Relaxed structures from a DFT study of these cases:
- Ge2H6 adsorbed on Si(100)-(2×1), with one H on each dimer atom
- the reaction Ge2H6 → GeH2(GeH3)* + H* (opening one of the surface's Si-Si bonds) on Si(100)-(2×1), with one H on each dimer atom
- the reaction Si-H* + Ge2H6 → Si-GeH2(GeH3)* + H2 on Si(100)-(2×1), with one H on each dimer atom
- the reaction Si-H* + Ge2H6 → Si-GeH3* + GeH4 on Si(100)-(2×1), with one H on each dimer atom

They can include metastable forms and reference structures, such as a clean host or a free molecule. Learned potentials proposed many of the starting structures, and made any amorphous part.

A slab (Ge2H30Si56), relaxed in r2SCAN+rVV10 with the first 32 atoms held:
88
Lattice="10.8715 0 0 0 10.8715 0 0 0 30" pbc="T T F"
H 0.806 0.806 6.006
H 6.239 0.804 6
H 1.912 1.912 6.006
H 7.35 1.914 6
H 3.524 3.524 6.006
H 8.957 3.522 6
H 4.63 4.63 6.006
H 10.068 4.632 6
H 0.804 6.239 6
H 6.242 6.242 6.006
H 7.348 7.348 6.006
H 1.914 7.35 6
H 3.522 8.957 6
H 8.959 8.959 6.006
H 4.632 10.068 6
H 10.066 10.066 6.006
Si 0 0 6.928
Si 5.436 0 6.928
Si 2.718 2.718 6.928
Si 8.154 2.718 6.928
Si 0 5.436 6.928
Si 5.436 5.436 6.928
Si 2.718 8.154 6.928
Si 8.154 8.154 6.928
Si 4.077 1.359 8.287
Si 9.513 1.359 8.287
Si 1.359 4.077 8.287
Si 6.795 4.077 8.287
Si 4.077 6.795 8.287
Si 9.513 6.795 8.287
Si 1.359 9.513 8.287
Si 6.795 9.513 8.287
Si 8.131 0.025 9.643
Si 5.46 2.696 9.643
Si 10.848 2.742 9.645
Si 8.178 5.412 9.645
Si 2.694 5.459 9.643
Si 0.023 8.13 9.643
Si 5.414 8.176 9.644
Si 2.74 10.849 9.644
Si 1.358 1.36 10.919
Si 4.077 4.077 10.915
Si 6.796 6.794 10.919
Si 9.513 9.513 10.915
Si 6.801 1.365 11.083
Si 9.513 4.077 11.088
Si 1.353 6.789 11.083
Si 4.077 9.513 11.082
Si 10.869 0 12.233
Si 2.718 2.721 12.233
Si 5.435 5.433 12.232
Si 8.156 8.154 12.233
Si 5.441 0.006 12.474
Si 8.157 2.721 12.495
Si 10.868 5.433 12.495
Si 2.712 8.148 12.474
Si 9.592 1.28 13.734
Si 4.01 1.437 13.715
Si 1.438 3.998 13.735
Si 6.715 4.156 13.734
Si 4.143 6.717 13.715
Si 9.434 6.874 13.734
Si 6.873 9.446 13.715
Si 1.281 9.579 13.715
Si 2.234 0.484 14.925
Si 0.538 2.18 14.932
Si 4.926 3.224 14.948
Si 3.227 4.93 14.949
Si 7.616 5.974 14.931
Si 5.92 7.67 14.925
Si 10.365 8.663 14.948
Si 8.66 10.362 14.948
H 2.606 0.112 16.322
H 0.208 2.509 16.349
H 5.297 2.841 16.343
H 8.288 2.848 16.309
H 2.857 5.314 16.343
H 10.738 5.303 16.3
H 7.945 5.644 16.348
H 5.547 8.042 16.322
H 10.749 8.293 16.343
H 8.276 10.733 16.342
Ge 8.66 3.23 17.742
Ge 10.366 4.932 17.736
H 7.399 3.73 18.441
H 0.757 4.439 18.437
H 9.874 6.195 18.438
H 9.15 1.972 18.454

A slab (Ge2H30Si56), relaxed in r2SCAN+rVV10 with the first 32 atoms held:
88
Lattice="10.8715 0 0 0 10.8715 0 0 0 30" pbc="T T F"
H 0.806 0.806 6.006
H 6.239 0.804 6
H 1.912 1.912 6.006
H 7.35 1.914 6
H 3.524 3.524 6.006
H 8.957 3.522 6
H 4.63 4.63 6.006
H 10.068 4.632 6
H 0.804 6.239 6
H 6.242 6.242 6.006
H 7.348 7.348 6.006
H 1.914 7.35 6
H 3.522 8.957 6
H 8.959 8.959 6.006
H 4.632 10.068 6
H 10.066 10.066 6.006
Si 0 0 6.928
Si 5.436 0 6.928
Si 2.718 2.718 6.928
Si 8.154 2.718 6.928
Si 0 5.436 6.928
Si 5.436 5.436 6.928
Si 2.718 8.154 6.928
Si 8.154 8.154 6.928
Si 4.077 1.359 8.287
Si 9.513 1.359 8.287
Si 1.359 4.077 8.287
Si 6.795 4.077 8.287
Si 4.077 6.795 8.287
Si 9.513 6.795 8.287
Si 1.359 9.513 8.287
Si 6.795 9.513 8.287
Si 8.13 0.023 9.643
Si 5.458 2.694 9.643
Si 10.85 2.74 9.644
Si 8.176 5.414 9.644
Si 2.696 5.46 9.643
Si 0.025 8.131 9.643
Si 5.412 8.178 9.645
Si 2.742 10.848 9.645
Si 1.36 1.358 10.92
Si 4.077 4.077 10.916
Si 6.794 6.796 10.919
Si 9.513 9.513 10.915
Si 6.789 1.353 11.083
Si 9.513 4.077 11.082
Si 1.365 6.801 11.082
Si 4.077 9.513 11.089
Si 2.721 2.718 12.233
Si 5.434 5.435 12.233
Si 8.155 8.156 12.232
Si 0 10.869 12.233
Si 8.148 2.712 12.474
Si 0.006 5.441 12.473
Si 2.721 8.157 12.495
Si 5.433 10.869 12.495
Si 9.58 1.281 13.715
Si 3.999 1.438 13.736
Si 1.437 4.01 13.715
Si 6.717 4.144 13.716
Si 4.156 6.716 13.734
Si 9.447 6.873 13.714
Si 6.874 9.434 13.734
Si 1.28 9.591 13.735
Si 2.18 0.538 14.932
Si 0.484 2.234 14.925
Si 4.929 3.229 14.949
Si 3.224 4.927 14.948
Si 7.671 5.92 14.924
Si 5.974 7.616 14.931
Si 10.362 8.659 14.948
Si 8.664 10.366 14.948
H 2.511 0.21 16.35
H 0.112 2.606 16.323
H 5.311 2.862 16.345
H 2.841 5.296 16.343
H 8.045 5.548 16.322
H 5.644 7.945 16.348
H 2.859 8.284 16.303
H 10.73 8.275 16.343
H 5.3 10.744 16.306
H 8.294 10.749 16.342
Ge 3.231 8.657 17.739
Ge 4.935 10.362 17.741
H 3.722 7.394 18.44
H 1.967 9.151 18.438
H 6.201 9.862 18.431
H 4.447 0.748 18.455

A slab (Ge2H30Si56), relaxed in r2SCAN+rVV10 with the first 32 atoms held:
88
Lattice="10.8715 0 0 0 10.8715 0 0 0 30" pbc="T T F"
H 0.806 0.806 6.006
H 6.239 0.804 6
H 1.912 1.912 6.006
H 7.35 1.914 6
H 3.524 3.524 6.006
H 8.957 3.522 6
H 4.63 4.63 6.006
H 10.068 4.632 6
H 0.804 6.239 6
H 6.242 6.242 6.006
H 7.348 7.348 6.006
H 1.914 7.35 6
H 3.522 8.957 6
H 8.959 8.959 6.006
H 4.632 10.068 6
H 10.066 10.066 6.006
Si 0 0 6.928
Si 5.436 0 6.928
Si 2.718 2.718 6.928
Si 8.154 2.718 6.928
Si 0 5.436 6.928
Si 5.436 5.436 6.928
Si 2.718 8.154 6.928
Si 8.154 8.154 6.928
Si 4.077 1.359 8.287
Si 9.513 1.359 8.287
Si 1.359 4.077 8.287
Si 6.795 4.077 8.287
Si 4.077 6.795 8.287
Si 9.513 6.795 8.287
Si 1.359 9.513 8.287
Si 6.795 9.513 8.287
Si 8.131 0.024 9.644
Si 5.459 2.697 9.643
Si 10.848 2.741 9.644
Si 8.175 5.413 9.643
Si 2.695 5.46 9.645
Si 0.026 8.131 9.643
Si 5.412 8.177 9.644
Si 2.741 10.846 9.643
Si 1.358 1.356 10.914
Si 4.078 4.08 10.919
Si 6.792 6.793 10.919
Si 9.517 9.514 10.915
Si 6.794 1.362 11.083
Si 9.512 4.079 11.083
Si 1.361 6.797 11.086
Si 4.074 9.509 11.085
Si 0.002 -0.001 12.236
Si 2.719 2.713 12.225
Si 5.432 5.44 12.242
Si 8.159 8.152 12.226
Si 5.433 0.001 12.478
Si 8.153 2.721 12.485
Si -0.001 5.438 12.482
Si 2.716 8.154 12.495
Si 9.588 1.285 13.723
Si 3.999 1.433 13.721
Si 1.434 3.996 13.711
Si 6.719 4.156 13.73
Si 4.15 6.72 13.744
Si 9.436 6.873 13.725
Si 6.874 9.439 13.707
Si 1.281 9.591 13.736
Si 2.21 0.513 14.947
Si 0.506 2.215 14.94
Si 4.931 3.218 14.943
Si 3.222 4.91 14.936
Si 7.649 5.947 14.948
Si 5.954 7.656 14.936
Si 10.354 8.669 14.945
Si 8.653 10.37 14.936
H 2.59 0.149 16.343
H 0.131 2.601 16.333
H 5.302 2.838 16.338
H 2.813 5.241 16.332
H 8.027 5.576 16.344
H 5.606 8.079 16.323
H 10.709 8.298 16.346
H 8.267 10.745 16.329
H 2.803 8.101 16.38
H 5.147 5.637 17.723
Ge 2.649 7.76 17.862
H 1.429 6.859 18.018
H 2.391 9.058 18.624
Ge 4.604 6.656 18.721
H 5.707 7.662 19.028
H 4.245 5.921 20.01

A slab (Ge2H30Si56), relaxed in r2SCAN+rVV10 with the first 32 atoms held:
88
Lattice="10.8715 0 0 0 10.8715 0 0 0 30" pbc="T T F"
H 0.806 0.806 6.006
H 6.239 0.804 6
H 1.912 1.912 6.006
H 7.35 1.914 6
H 3.524 3.524 6.006
H 8.957 3.522 6
H 4.63 4.63 6.006
H 10.068 4.632 6
H 0.804 6.239 6
H 6.242 6.242 6.006
H 7.348 7.348 6.006
H 1.914 7.35 6
H 3.522 8.957 6
H 8.959 8.959 6.006
H 4.632 10.068 6
H 10.066 10.066 6.006
Si 0 0 6.928
Si 5.436 0 6.928
Si 2.718 2.718 6.928
Si 8.154 2.718 6.928
Si 0 5.436 6.928
Si 5.436 5.436 6.928
Si 2.718 8.154 6.928
Si 8.154 8.154 6.928
Si 4.077 1.359 8.287
Si 9.513 1.359 8.287
Si 1.359 4.077 8.287
Si 6.795 4.077 8.287
Si 4.077 6.795 8.287
Si 9.513 6.795 8.287
Si 1.359 9.513 8.287
Si 6.795 9.513 8.287
Si 8.13 0.023 9.644
Si 5.457 2.695 9.644
Si 10.849 2.742 9.645
Si 8.18 5.413 9.643
Si 2.694 5.459 9.644
Si 0.024 8.128 9.643
Si 5.413 8.178 9.644
Si 2.741 10.851 9.644
Si 1.36 1.362 10.92
Si 4.074 4.075 10.919
Si 6.799 6.795 10.915
Si 9.512 9.509 10.915
Si 6.793 1.36 11.083
Si 9.514 4.079 11.086
Si 1.356 6.792 11.086
Si 4.077 9.515 11.083
Si 2.715 2.721 12.243
Si 5.441 5.434 12.226
Si 8.156 8.152 12.236
Si 0.001 10.867 12.226
Si 5.435 0.003 12.486
Si 8.153 2.72 12.482
Si 10.87 5.436 12.495
Si 2.716 8.155 12.479
Si 9.588 1.278 13.712
Si 4.001 1.438 13.731
Si 1.432 4.002 13.743
Si 6.719 4.155 13.725
Si 4.157 6.721 13.708
Si 9.435 6.872 13.736
Si 6.871 9.438 13.724
Si 1.281 9.587 13.722
Si 2.212 0.501 14.945
Si 0.502 2.194 14.938
Si 4.931 3.229 14.948
Si 3.236 4.938 14.934
Si 7.638 5.948 14.946
Si 5.936 7.65 14.938
Si 10.364 8.666 14.947
Si 8.66 10.368 14.94
H 2.583 0.12 16.34
H 0.092 2.53 16.332
H 5.31 2.858 16.344
H 2.887 5.361 16.321
H 7.998 5.575 16.346
H 5.55 8.025 16.331
H 10.743 8.301 16.344
H 8.284 10.754 16.333
H 0.1 5.386 16.424
H 2.437 2.874 17.701
Ge 10.861 5.051 17.91
H 9.632 4.171 18.11
Ge 1.954 3.915 18.708
H 10.656 6.353 18.679
H 3.089 4.9 18.958
H 1.632 3.202 20.019

A slab (Ge2H30Si56), relaxed in r2SCAN+rVV10 with the first 32 atoms held:
88
Lattice="10.8715 0 0 0 10.8715 0 0 0 30" pbc="T T F"
H 0.806 0.806 6.006
H 6.239 0.804 6
H 1.912 1.912 6.006
H 7.35 1.914 6
H 3.524 3.524 6.006
H 8.957 3.522 6
H 4.63 4.63 6.006
H 10.068 4.632 6
H 0.804 6.239 6
H 6.242 6.242 6.006
H 7.348 7.348 6.006
H 1.914 7.35 6
H 3.522 8.957 6
H 8.959 8.959 6.006
H 4.632 10.068 6
H 10.066 10.066 6.006
Si 0 0 6.928
Si 5.436 0 6.928
Si 2.718 2.718 6.928
Si 8.154 2.718 6.928
Si 0 5.436 6.928
Si 5.436 5.436 6.928
Si 2.718 8.154 6.928
Si 8.154 8.154 6.928
Si 4.077 1.359 8.287
Si 9.513 1.359 8.287
Si 1.359 4.077 8.287
Si 6.795 4.077 8.287
Si 4.077 6.795 8.287
Si 9.513 6.795 8.287
Si 1.359 9.513 8.287
Si 6.795 9.513 8.287
Si 8.131 0.024 9.643
Si 5.459 2.695 9.643
Si 10.848 2.742 9.645
Si 8.178 5.412 9.644
Si 2.694 5.459 9.643
Si 0.023 8.13 9.643
Si 5.413 8.177 9.644
Si 2.741 10.849 9.644
Si 1.359 1.361 10.919
Si 4.076 4.077 10.916
Si 6.796 6.794 10.918
Si 9.513 9.513 10.916
Si 6.798 1.363 11.083
Si 9.513 4.077 11.087
Si 1.355 6.79 11.083
Si 4.077 9.513 11.083
Si 10.87 0 12.232
Si 2.718 2.72 12.234
Si 5.435 5.434 12.231
Si 8.156 8.154 12.232
Si 5.439 0.004 12.478
Si 8.156 2.72 12.49
Si 10.87 5.434 12.493
Si 2.714 8.15 12.477
Si 9.591 1.281 13.73
Si 4.006 1.437 13.719
Si 1.437 3.999 13.734
Si 6.716 4.155 13.729
Si 4.146 6.717 13.717
Si 9.435 6.873 13.732
Si 6.872 9.442 13.717
Si 1.281 9.583 13.717
Si 2.225 0.491 14.93
Si 0.527 2.19 14.937
Si 4.928 3.224 14.947
Si 3.228 4.93 14.948
Si 7.626 5.964 14.934
Si 5.927 7.661 14.929
Si 10.365 8.663 14.947
Si 8.66 10.363 14.946
H 2.599 0.116 16.327
H 0.178 2.531 16.345
H 5.304 2.841 16.34
H 2.858 5.315 16.342
H 7.968 5.614 16.342
H 5.553 8.035 16.326
H 10.749 8.292 16.341
H 8.276 10.736 16.339
H 10.598 5.176 16.374
H 9.083 2.07 17.94
Ge 10.482 5.041 17.891
H 7.418 3.888 18.134
H 0.972 4.617 18.433
H 10.132 6.411 18.464
Ge 8.813 3.44 18.551
H 8.839 3.305 20.07

A slab (Ge2H30Si56), relaxed in r2SCAN+rVV10 with the first 32 atoms held:
88
Lattice="10.8715 0 0 0 10.8715 0 0 0 30" pbc="T T F"
H 0.806 0.806 6.006
H 6.239 0.804 6
H 1.912 1.912 6.006
H 7.35 1.914 6
H 3.524 3.524 6.006
H 8.957 3.522 6
H 4.63 4.63 6.006
H 10.068 4.632 6
H 0.804 6.239 6
H 6.242 6.242 6.006
H 7.348 7.348 6.006
H 1.914 7.35 6
H 3.522 8.957 6
H 8.959 8.959 6.006
H 4.632 10.068 6
H 10.066 10.066 6.006
Si 0 0 6.928
Si 5.436 0 6.928
Si 2.718 2.718 6.928
Si 8.154 2.718 6.928
Si 0 5.436 6.928
Si 5.436 5.436 6.928
Si 2.718 8.154 6.928
Si 8.154 8.154 6.928
Si 4.077 1.359 8.287
Si 9.513 1.359 8.287
Si 1.359 4.077 8.287
Si 6.795 4.077 8.287
Si 4.077 6.795 8.287
Si 9.513 6.795 8.287
Si 1.359 9.513 8.287
Si 6.795 9.513 8.287
Si 8.13 0.023 9.644
Si 5.457 2.695 9.644
Si 10.849 2.742 9.645
Si 8.179 5.413 9.643
Si 2.694 5.458 9.644
Si 0.024 8.128 9.643
Si 5.413 8.178 9.644
Si 2.741 10.851 9.643
Si 1.361 1.362 10.919
Si 4.075 4.076 10.92
Si 6.799 6.796 10.915
Si 9.512 9.509 10.914
Si 6.794 1.36 11.083
Si 9.514 4.079 11.086
Si 1.357 6.791 11.085
Si 4.077 9.515 11.083
Si 2.715 2.722 12.243
Si 5.442 5.434 12.226
Si 8.155 8.152 12.236
Si 0.001 10.867 12.224
Si 5.435 0.003 12.485
Si 8.153 2.72 12.482
Si 10.87 5.436 12.495
Si 2.716 8.154 12.478
Si 9.588 1.277 13.71
Si 4.001 1.437 13.731
Si 1.432 4.002 13.745
Si 6.719 4.155 13.726
Si 4.157 6.721 13.708
Si 9.435 6.873 13.737
Si 6.87 9.439 13.723
Si 1.281 9.587 13.72
Si 2.213 0.498 14.943
Si 0.504 2.191 14.937
Si 4.931 3.229 14.949
Si 3.237 4.939 14.936
Si 7.638 5.949 14.946
Si 5.936 7.65 14.938
Si 10.363 8.668 14.947
Si 8.659 10.369 14.939
H 2.585 0.113 16.337
H 0.091 2.522 16.331
H 5.31 2.859 16.345
H 2.89 5.364 16.322
H 7.996 5.577 16.347
H 5.55 8.024 16.332
H 10.742 8.307 16.345
H 8.283 10.758 16.331
H 0.09 5.388 16.422
H 2.461 2.896 17.672
Ge 10.824 5.006 17.895
H 9.606 4.101 18.041
Ge 1.92 3.883 18.702
H 10.578 6.279 18.699
H 3.02 4.887 19.024
H 1.579 3.11 19.972

A slab (Ge2H30Si56), relaxed in r2SCAN+rVV10 with the first 32 atoms held:
88
Lattice="10.8715 0 0 0 10.8715 0 0 0 30" pbc="T T F"
H 0.806 0.806 6.006
H 6.239 0.804 6
H 1.912 1.912 6.006
H 7.35 1.914 6
H 3.524 3.524 6.006
H 8.957 3.522 6
H 4.63 4.63 6.006
H 10.068 4.632 6
H 0.804 6.239 6
H 6.242 6.242 6.006
H 7.348 7.348 6.006
H 1.914 7.35 6
H 3.522 8.957 6
H 8.959 8.959 6.006
H 4.632 10.068 6
H 10.066 10.066 6.006
Si 0 0 6.928
Si 5.436 0 6.928
Si 2.718 2.718 6.928
Si 8.154 2.718 6.928
Si 0 5.436 6.928
Si 5.436 5.436 6.928
Si 2.718 8.154 6.928
Si 8.154 8.154 6.928
Si 4.077 1.359 8.287
Si 9.513 1.359 8.287
Si 1.359 4.077 8.287
Si 6.795 4.077 8.287
Si 4.077 6.795 8.287
Si 9.513 6.795 8.287
Si 1.359 9.513 8.287
Si 6.795 9.513 8.287
Si 8.132 0.021 9.642
Si 5.461 2.692 9.646
Si 10.867 2.735 9.641
Si 8.154 5.423 9.641
Si 2.692 5.462 9.646
Si 0.026 8.129 9.644
Si 5.418 8.162 9.644
Si 2.734 10.867 9.645
Si 4.077 4.077 10.917
Si 9.514 9.511 10.917
Si 1.384 1.387 10.961
Si 9.512 4.08 11.03
Si 6.766 6.773 10.962
Si 4.074 9.511 11.045
Si 6.797 1.353 11.083
Si 1.36 6.797 11.09
Si 0.008 0.002 12.232
Si 8.15 8.149 12.233
Si 2.758 2.76 12.299
Si 5.397 5.394 12.299
Si 8.192 2.723 12.44
Si 10.836 5.424 12.446
Si 2.735 8.176 12.465
Si 5.427 10.842 12.455
Si 9.593 1.285 13.713
Si 4.03 1.397 13.731
Si 1.385 4.028 13.728
Si 6.779 4.125 13.711
Si 9.438 6.87 13.72
Si 6.865 9.43 13.719
Si 1.289 9.593 13.723
Si 4.133 6.745 13.753
Si 0.501 2.211 14.949
Si 7.659 5.936 14.946
Si 10.359 8.672 14.93
Si 8.655 10.37 14.927
Si 2.213 0.509 14.952
Si 5.491 2.69 15.036
Si 2.52 5.611 15.046
Si 5.952 7.643 14.958
H 1.482 6.683 15.201
H 6.402 1.772 15.781
H 4.75 3.486 16.05
H 2.577 0.129 16.35
H 0.111 2.577 16.344
H 8.036 5.559 16.341
H 10.714 8.315 16.334
H 8.287 10.744 16.324
H 5.594 8.026 16.356
Ge 2.826 4.939 17.311
H 2.767 3.418 17.446
H 10.555 5.6 17.719
H 4.155 5.41 17.901
Ge 0.964 5.903 18.494
H 1.125 7.416 18.579
H 0.827 5.339 19.905

A slab (Ge2H28Si56), relaxed in r2SCAN+rVV10 with the first 32 atoms held:
86
Lattice="10.8715 0 0 0 10.8715 0 0 0 30" pbc="T T F"
H 0.806 0.806 6.006
H 6.239 0.804 6
H 1.912 1.912 6.006
H 7.35 1.914 6
H 3.524 3.524 6.006
H 8.957 3.522 6
H 4.63 4.63 6.006
H 10.068 4.632 6
H 0.804 6.239 6
H 6.242 6.242 6.006
H 7.348 7.348 6.006
H 1.914 7.35 6
H 3.522 8.957 6
H 8.959 8.959 6.006
H 4.632 10.068 6
H 10.066 10.066 6.006
Si 0 0 6.928
Si 5.436 0 6.928
Si 2.718 2.718 6.928
Si 8.154 2.718 6.928
Si 0 5.436 6.928
Si 5.436 5.436 6.928
Si 2.718 8.154 6.928
Si 8.154 8.154 6.928
Si 4.077 1.359 8.287
Si 9.513 1.359 8.287
Si 1.359 4.077 8.287
Si 6.795 4.077 8.287
Si 4.077 6.795 8.287
Si 9.513 6.795 8.287
Si 1.359 9.513 8.287
Si 6.795 9.513 8.287
Si 8.13 0.024 9.643
Si 5.456 2.695 9.645
Si 10.849 2.742 9.645
Si 8.179 5.413 9.643
Si 2.693 5.457 9.642
Si 0.023 8.13 9.643
Si 5.414 8.177 9.644
Si 2.742 10.85 9.645
Si 1.361 1.362 10.921
Si 4.07 4.075 10.921
Si 6.799 6.796 10.916
Si 9.51 9.51 10.916
Si 6.795 1.36 11.083
Si 9.517 4.08 11.086
Si 1.356 6.789 11.082
Si 4.077 9.513 11.083
Si 5.439 5.434 12.223
Si 8.157 8.151 12.239
Si 0.005 10.866 12.228
Si 2.71 2.721 12.251
Si 5.438 0.001 12.484
Si 8.155 2.724 12.48
Si 10.867 5.442 12.496
Si 2.718 8.144 12.474
Si 9.584 1.279 13.715
Si 4.007 1.435 13.729
Si 6.716 4.154 13.719
Si 4.159 6.717 13.71
Si 9.433 6.873 13.746
Si 6.873 9.44 13.724
Si 1.279 9.568 13.714
Si 1.443 4.032 13.754
Si 2.23 0.463 14.931
Si 0.555 2.175 14.893
Si 4.938 3.223 14.949
Si 7.631 5.944 14.944
Si 5.937 7.652 14.937
Si 8.663 10.369 14.945
Si 3.253 4.937 14.956
Si 10.362 8.666 14.956
H 0.094 5.595 16.011
H 2.568 0.103 16.338
H 5.325 2.846 16.34
H 2.916 5.345 16.347
H 7.978 5.558 16.34
H 5.549 8.026 16.329
H 8.286 10.763 16.335
H 10.761 2.258 16.352
H 10.744 8.32 16.355
H 2.103 2.867 16.927
Ge 0.172 5.109 17.473
Ge 0.778 2.723 17.793
H 9.692 5.46 18.103
H 1.206 6.012 18.156

A slab (Ge2H28Si56), relaxed in r2SCAN+rVV10 with the first 32 atoms held:
86
Lattice="10.8715 0 0 0 10.8715 0 0 0 30" pbc="T T F"
H 0.806 0.806 6.005
H 6.239 0.804 6
H 1.912 1.912 6.005
H 7.35 1.914 6
H 3.524 3.524 6.005
H 8.957 3.522 6
H 4.63 4.63 6.005
H 10.068 4.632 6
H 0.804 6.239 6
H 6.242 6.242 6.005
H 7.348 7.348 6.005
H 1.914 7.35 6
H 3.522 8.957 6
H 8.959 8.959 6.005
H 4.632 10.068 6
H 10.066 10.066 6.005
Si 0 0 6.928
Si 5.436 0 6.928
Si 2.718 2.718 6.928
Si 8.154 2.718 6.928
Si 0 5.436 6.928
Si 5.436 5.436 6.928
Si 2.718 8.154 6.928
Si 8.154 8.154 6.928
Si 4.077 1.359 8.287
Si 9.513 1.359 8.287
Si 1.359 4.077 8.287
Si 6.795 4.077 8.287
Si 4.077 6.795 8.287
Si 9.513 6.795 8.287
Si 1.359 9.513 8.287
Si 6.795 9.513 8.287
Si 8.132 0.02 9.644
Si 5.459 2.693 9.643
Si 10.849 2.742 9.643
Si 8.178 5.413 9.643
Si 2.69 5.461 9.64
Si 0.023 8.13 9.646
Si 5.414 8.179 9.642
Si 2.74 10.849 9.645
Si 1.358 1.359 10.919
Si 4.069 4.076 10.911
Si 6.797 6.797 10.913
Si 9.512 9.512 10.922
Si 6.796 1.356 11.084
Si 9.517 4.078 11.083
Si 1.36 6.796 11.087
Si 4.078 9.512 11.084
Si 10.87 0.004 12.235
Si 2.717 2.72 12.236
Si 5.427 5.44 12.214
Si 8.156 8.147 12.24
Si 8.157 2.717 12.479
Si 0.004 5.434 12.491
Si 2.721 8.153 12.489
Si 5.438 10.866 12.486
Si 9.59 1.287 13.73
Si 4.005 1.433 13.723
Si 1.44 4.003 13.738
Si 6.714 4.162 13.688
Si 4.162 6.717 13.726
Si 9.439 6.864 13.736
Si 6.875 9.43 13.734
Si 1.284 9.592 13.724
Si 2.215 0.508 14.947
Si 4.945 3.223 14.932
Si 3.243 4.924 14.946
Si 7.651 5.918 14.948
Si 10.364 8.67 14.943
Si 8.659 10.37 14.947
Si 0.511 2.211 14.952
Si 5.956 7.633 14.955
H 2.592 0.129 16.341
H 5.333 2.851 16.324
H 2.895 5.299 16.348
H 5.572 8.005 16.349
H 10.749 8.322 16.341
H 8.284 10.747 16.343
H 0.135 2.58 16.35
H 8.257 3.456 16.854
H 0.494 5.654 16.901
Ge 8.192 4.974 17.07
Ge 10.304 5.65 17.997
H 7.066 5.232 18.073
H 10.217 7.046 18.601
H 10.735 4.669 19.085

A slab (GeH26Si56), relaxed in r2SCAN+rVV10 with the first 32 atoms held:
83
Lattice="10.8715 0 0 0 10.8715 0 0 0 30" pbc="T T F"
H 0.806 0.806 6.006
H 6.239 0.804 6
H 1.912 1.912 6.006
H 7.35 1.914 6
H 3.524 3.524 6.006
H 8.957 3.522 6
H 4.63 4.63 6.006
H 10.068 4.632 6
H 0.804 6.239 6
H 6.242 6.242 6.006
H 7.348 7.348 6.006
H 1.914 7.35 6
H 3.522 8.957 6
H 8.959 8.959 6.006
H 4.632 10.068 6
H 10.066 10.066 6.006
Si 0 0 6.928
Si 5.436 0 6.928
Si 2.718 2.718 6.928
Si 8.154 2.718 6.928
Si 0 5.436 6.928
Si 5.436 5.436 6.928
Si 2.718 8.154 6.928
Si 8.154 8.154 6.928
Si 4.077 1.359 8.287
Si 9.513 1.359 8.287
Si 1.359 4.077 8.287
Si 6.795 4.077 8.287
Si 4.077 6.795 8.287
Si 9.513 6.795 8.287
Si 1.359 9.513 8.287
Si 6.795 9.513 8.287
Si 8.13 0.023 9.643
Si 5.459 2.694 9.645
Si 10.849 2.742 9.642
Si 8.178 5.412 9.644
Si 2.693 5.459 9.643
Si 0.022 8.131 9.644
Si 5.414 8.178 9.643
Si 2.742 10.849 9.645
Si 1.36 1.362 10.917
Si 4.074 4.076 10.917
Si 6.797 6.797 10.917
Si 9.512 9.515 10.917
Si 6.795 1.355 11.085
Si 9.513 4.075 11.084
Si 1.356 6.793 11.085
Si 4.08 9.513 11.085
Si 10.87 0.005 12.229
Si 2.717 2.718 12.237
Si 5.431 5.442 12.227
Si 8.158 8.152 12.237
Si 8.158 2.711 12.483
Si 0.002 5.428 12.489
Si 2.716 8.154 12.48
Si 5.439 10.869 12.491
Si 9.59 1.278 13.732
Si 4.002 1.436 13.728
Si 1.435 3.995 13.735
Si 6.716 4.15 13.707
Si 4.144 6.717 13.723
Si 9.454 6.876 13.73
Si 6.878 9.432 13.734
Si 1.283 9.594 13.712
Si 2.212 0.503 14.942
Si 4.932 3.229 14.942
Si 3.224 4.928 14.949
Si 7.638 5.962 14.911
Si 5.928 7.646 14.946
Si 0.508 2.205 14.953
Si 10.382 8.663 14.951
Si 8.669 10.357 14.956
H 2.589 0.115 16.334
H 0.133 2.576 16.348
H 5.323 2.858 16.334
H 2.852 5.309 16.343
H 10.805 8.299 16.332
H 8.29 10.738 16.348
H 7.586 5.178 16.368
H 5.57 7.997 16.351
H 9.929 5.416 16.534
H 8.542 7.205 16.995
Ge 8.722 5.717 17.515
